Relaxed crystal structures

La3Al (Pm-3n), relaxed in r2SCAN:
{"group": "Pm-3n", "cell": {"a": 6.38}, "sites": [["La", "6c", 0.25, 0, 0.5], ["Al", "2a", 0, 0, 0]]}

La3Al (Cmcm), relaxed in r2SCAN:
{"group": "Cmcm", "cell": {"a": 3.757, "b": 12.822, "c": 10.729}, "sites": [["La", "4c", 0, 0.4548, 0.25], ["La", "8f", 0, 0.1406, 0.0285], ["Al", "4c", 0, 0.7438, 0.25]]}

La3Al (I4/mmm), relaxed in PBE:
{"group": "I4/mmm", "cell": {"a": 4.908, "c": 10.169}, "sites": [["La", "2b", 0, 0, 0.5], ["La", "4d", 0, 0.5, 0.25], ["Al", "2a", 0, 0, 0]]}

La3Al (I-4), relaxed in r2SCAN:
{"group": "I-4", "cell": {"a": 12.773, "c": 6.526}, "sites": [["La", "8g", 0.0757, 0.1205, 0.2714], ["La", "8g", 0.3602, 0.0414, 0.9824], ["La", "8g", 0.1636, 0.2115, 0.7663], ["Al", "8g", 0.3, 0.0548, 0.4754]]}

La3Al (Fm-3m), relaxed in PBE:
{"group": "Fm-3m", "cell": {"a": 7.91}, "sites": [["La", "4b", 0.5, 0.5, 0.5], ["La", "8c", 0.25, 0.25, 0.25], ["Al", "4a", 0, 0, 0]]}

La3Al (Pmmn), relaxed in r2SCAN:
{"group": "Pmmn", "origin": 1, "cell": {"a": 7.15, "b": 5.466, "c": 6.285}, "sites": [["La", "2b", 0, 0.5, 0.3847], ["La", "4f", 0.2527, 0, 0.1888], ["Al", "2a", 0, 0, 0.6857]]}

La3Al (Cmcm), relaxed in PBE:
{"group": "Cmcm", "cell": {"a": 9.289, "b": 10.589, "c": 5.179}, "sites": [["La", "4c", 0, 0.6078, 0.25], ["La", "8g", 0.3078, 0.3877, 0.25], ["Al", "4c", 0, 0.1909, 0.25]]}

La3Al (Pnma), relaxed in r2SCAN:
{"group": "Pnma", "cell": {"a": 6.556, "b": 11.366, "c": 6.825}, "sites": [["La", "4c", -0.0379, 0.25, 0.8719], ["La", "8d", 0.2118, 0.0391, 0.3968], ["Al", "4c", 0.8933, 0.25, 0.372]]}

La3Al (R-3m), relaxed in r2SCAN:
{"group": "R-3m", "cell": {"a": 7.158, "c": 25.188}, "sites": [["La", "9e", 0.5, 0, 0], ["La", "18h", 0.5137, 0.4863, 0.2206], ["Al", "3a", 0, 0, 0], ["Al", "6c", 0, 0, 0.2229]]}

La3Al (P4/mmm), relaxed in PBE:
{"group": "P4/mmm", "cell": {"a": 3.757, "c": 9.159}, "sites": [["La", "2h", 0.5, 0.5, 0.2091], ["La", "1b", 0, 0, 0.5], ["Al", "1a", 0, 0, 0]]}

La3Al (P63/mmc), relaxed in r2SCAN:
{"group": "P6_3/mmc", "cell": {"a": 7.123, "c": 11.315}, "sites": [["La", "6g", 0.5, 0, 0], ["La", "6h", 0.8455, 0.691, 0.25], ["Al", "2a", 0, 0, 0], ["Al", "2c", "1/3", "2/3", 0.25]]}

La3Al (Pnma), relaxed in PBE:
{"group": "Pnma", "cell": {"a": 6.559, "b": 11.419, "c": 6.79}, "sites": [["La", "4c", -0.0133, 0.25, 0.8659], ["La", "8d", 0.2202, 0.0393, 0.3963], ["Al", "4c", 0.9061, 0.25, 0.3655]]}
